Relaxed structures: P-3m1 La2O3(0001) on Pnma SrGd2O4(001)

5 cells of La2O3(0001) on 2 of SrGd2O4(001), with [1-100] along [010]; the film is strained by +2.5% and +1.5% in the plane and −2.6% along its normal. The learned potential PET-MAD placed the film on the substrate, for up to three pairs of terminations. DFT then relaxed up to 6 Å on each side of the interface, with the rest of the substrate held and the rest of the film rigid, and the same atoms of each slab alone.

The interface (32 Gd, 30 La, 109 O and 16 Sr atoms), relaxed in r2SCAN+rVV10:
187
Lattice="-6.9009 0 0 -3.4505 -10.0542 0 0 0 53.76" pbc="T T F"
O -6.037 -4.756 6.698
O -2.586 -4.756 6.698
O -7.763 -7.879 7.327
O -4.312 -7.879 7.327
Sr -6.038 -2.558 7.457
Sr -2.587 -2.558 7.457
Gd -7.763 -5.678 7.623
Gd -4.312 -5.678 7.623
Gd -9.488 -9.071 7.823
Gd -6.038 -9.071 7.823
O -4.313 -0.697 7.919
O -0.863 -0.697 7.919
O -7.763 -3.575 8.941
O -4.313 -3.575 8.941
O -6.039 -6.241 9.308
O -2.589 -6.241 9.308
O -9.489 -9.345 9.958
O -6.038 -9.345 9.958
Gd -4.313 -0.832 10.344
Gd -0.862 -0.832 10.344
Gd -6.038 -4.276 10.389
Gd -2.588 -4.276 10.389
Sr -7.764 -7.463 10.724
Sr -4.314 -7.463 10.724
O -6.038 -2.099 11.152
O -2.588 -2.099 11.152
O -7.763 -4.92 11.589
O -4.313 -4.92 11.589
O -7.763 -9.947 12.386
O -4.313 -9.947 12.386
O -6.038 -7.181 12.832
O -2.588 -7.181 12.832
Sr -4.313 -2.513 13.193
Sr -0.863 -2.513 13.193
Gd -9.489 -9.307 13.635
Gd -6.038 -9.307 13.635
Gd -7.763 -5.859 13.657
Gd -4.313 -5.859 13.657
O -6.038 -4.299 14.032
O -2.588 -4.299 14.032
O -6.038 -1.311 14.767
O -2.588 -1.311 14.767
O -7.763 -8.743 15.199
O -4.313 -8.743 15.199
O -7.763 -5.755 15.934
O -4.313 -5.755 15.934
Gd -6.038 -4.195 16.309
Gd -2.588 -4.195 16.309
Gd -4.313 -0.748 16.331
Gd -0.863 -0.748 16.331
Sr -6.038 -7.541 16.773
Sr -2.588 -7.541 16.773
O -7.763 -2.873 17.134
O -4.313 -2.873 17.134
O -6.038 -0.107 17.58
O -2.588 -0.107 17.58
O -6.038 -5.135 18.377
O -2.588 -5.135 18.377
O -7.763 -7.9 18.822
O -4.313 -7.9 18.822
Sr -6.038 -2.514 19.183
Sr -2.588 -2.514 19.183
Gd -9.489 -9.222 19.647
Gd -6.038 -9.222 19.647
Gd -7.763 -5.775 19.625
Gd -4.313 -5.775 19.625
O -4.313 -0.728 20.023
O -0.863 -0.728 20.023
O -7.763 -3.716 20.757
O -4.313 -3.716 20.757
O -6.038 -6.338 21.19
O -2.588 -6.338 21.19
O -9.489 -9.326 21.924
O -6.038 -9.326 21.924
Gd -6.038 -4.28 22.321
Gd -2.588 -4.28 22.321
Gd -4.313 -0.832 22.3
Gd -0.863 -0.832 22.3
Sr -7.763 -7.54 22.764
Sr -4.313 -7.54 22.764
O -6.038 -2.154 23.124
O -2.588 -2.154 23.124
O -7.763 -4.92 23.57
O -4.313 -4.92 23.57
O -7.737 -9.937 24.329
O -4.302 -9.937 24.325
O -6.039 -7.165 24.825
O -2.594 -7.159 24.803
Sr -7.761 -2.554 25.16
Sr -4.311 -2.52 25.206
Gd -9.473 -9.312 25.536
Gd -6.013 -9.313 25.567
Gd -4.313 -5.836 25.65
Gd -7.787 -5.852 25.67
O -2.613 -4.277 26.033
O -6.056 -4.322 26.115
O -5.994 -1.253 26.682
O -2.551 -1.313 26.724
O -4.282 -8.761 27.088
O -7.726 -8.724 27.114
O -7.88 -5.797 27.945
O -4.286 -5.807 27.971
Gd -0.779 -0.848 28.224
Gd -4.257 -0.686 28.281
Gd -6.074 -4.307 28.421
Gd -2.658 -4.133 28.383
Sr -2.623 -7.639 28.541
Sr -5.973 -7.582 28.594
O -4.429 -2.804 28.971
O -7.754 -2.969 29.077
O -5.87 -9.891 29.446
O -6.003 -0.048 29.506
O -6.25 -5.663 30.361
O -2.945 -4.418 30.648
O -3.295 -7.83 30.826
La -4.269 -9.926 31.538
La -4.253 -2.271 31.543
La -7.764 -4.045 31.616
La -4.337 -6 31.726
La -7.896 -8.199 31.84
O -6.595 -1.952 31.988
O -3.279 -0.215 32.15
O -5.602 -7.755 33.022
O -8.703 -6.185 33.034
O -2.346 -2.746 32.966
O -9.271 -9.462 33.069
O -5.339 -4.231 33.113
La -6.721 -2.095 34.531
La -6.681 -6.076 34.646
La -3.294 -0.022 34.59
La -3.278 -8.056 34.697
La -3.262 -4.06 34.666
O -4.455 -2.001 35.187
O -1.006 -0.09 35.156
O -7.829 -8.095 35.292
O -4.375 -6.073 35.315
O -7.796 -4.043 35.267
O -3.261 -8.084 37.074
O -6.712 -6.073 37.074
O -3.261 -4.062 37.074
O -6.712 -2.051 37.074
O -3.261 -0.041 37.074
La -7.852 -8.083 37.698
La -4.402 -6.072 37.698
La -7.852 -4.061 37.698
La -4.402 -2.05 37.698
La -0.951 -0.04 37.698
O -5.558 -8.087 39.145
O -2.108 -6.076 39.145
O -5.558 -4.065 39.145
O -2.108 -2.054 39.145
O -5.558 -0.044 39.145
La -3.264 -8.082 40.591
La -6.715 -6.071 40.591
La -3.264 -4.06 40.591
La -6.715 -2.049 40.591
La -3.264 -0.038 40.591
O -7.857 -8.083 41.217
O -4.406 -6.072 41.217
O -7.857 -4.061 41.217
O -4.406 -2.051 41.217
O -0.956 -0.04 41.217
O -3.266 -8.083 42.98
O -6.717 -6.072 42.98
O -3.266 -4.061 42.98
O -6.717 -2.051 42.98
O -3.266 -0.04 42.98
La -7.862 -8.085 43.621
La -4.411 -6.074 43.621
La -7.862 -4.063 43.621
La -4.411 -2.052 43.621
La -0.961 -0.042 43.621
O -5.57 -8.082 45.063
O -2.119 -6.071 45.063
O -5.57 -4.06 45.063
O -2.119 -2.049 45.063
O -5.57 -0.038 45.063
La -3.303 -8.085 46.562
La -6.753 -6.074 46.562
La -3.303 -4.063 46.562
La -6.753 -2.053 46.562
La -3.303 -0.042 46.562
O -7.894 -8.084 47.141
O -4.444 -6.073 47.141
O -7.894 -4.062 47.141
O -4.444 -2.052 47.141
O -0.993 -0.041 47.141

The strained slab of P-3m1 La2O3(0001) alone (30 La and 45 O atoms), relaxed in r2SCAN+rVV10:
75
Lattice="-6.9009 0 0 -3.4505 -10.0542 0 0 0 30.24" pbc="T T F"
O -6.64 -6.067 7.245
O -6.651 -2.046 7.24
O -3.2 -0.034 7.255
O -3.21 -8.08 7.353
O -3.213 -4.055 7.354
La -7.779 -8.076 7.832
La -7.78 -4.054 7.828
La -4.362 -2.026 7.847
La -0.907 -0.058 7.844
La -4.351 -6.068 7.861
O -5.578 -8.075 9.305
O -8.925 -6.067 9.31
O -5.582 -4.05 9.302
O -2.024 -2.006 9.293
O -5.484 -0.084 9.296
La -3.227 -8.078 10.728
La -6.696 -6.067 10.727
La -3.224 -4.058 10.728
La -6.679 -2.05 10.735
La -3.23 -0.032 10.734
O -4.364 -6.066 11.331
O -7.839 -8.085 11.367
O -7.838 -4.052 11.37
O -4.361 -2.058 11.353
O -0.914 -0.022 11.353
O -3.235 -8.079 13.139
O -6.686 -6.068 13.139
O -3.235 -4.057 13.139
O -6.686 -2.046 13.139
O -3.235 -0.035 13.139
La -7.826 -8.078 13.763
La -4.376 -6.067 13.763
La -7.826 -4.056 13.763
La -4.376 -2.045 13.763
La -0.925 -0.035 13.763
O -5.532 -8.082 15.21
O -8.983 -6.071 15.21
O -5.532 -4.06 15.21
O -2.082 -2.049 15.21
O -5.532 -0.038 15.21
La -3.238 -8.077 16.656
La -6.689 -6.066 16.656
La -3.238 -4.055 16.656
La -6.689 -2.044 16.656
La -3.238 -0.033 16.656
O -7.831 -8.078 17.282
O -4.38 -6.067 17.282
O -7.831 -4.056 17.282
O -4.38 -2.045 17.282
O -0.93 -0.035 17.282
O -3.24 -8.078 19.045
O -6.691 -6.067 19.045
O -3.24 -4.056 19.045
O -6.691 -2.045 19.045
O -3.24 -0.035 19.045
La -7.836 -8.08 19.686
La -4.385 -6.069 19.686
La -7.836 -4.058 19.686
La -4.385 -2.047 19.686
La -0.935 -0.036 19.686
O -5.544 -8.077 21.129
O -2.094 -6.066 21.129
O -5.544 -4.055 21.129
O -2.094 -2.044 21.129
O -5.544 -0.033 21.129
La -3.277 -8.08 22.626
La -6.727 -6.069 22.626
La -3.277 -4.058 22.626
La -6.727 -2.047 22.626
La -3.277 -0.036 22.626
O -7.868 -8.079 23.206
O -4.418 -6.068 23.206
O -7.868 -4.057 23.206
O -4.418 -2.046 23.206
O -0.967 -0.036 23.206
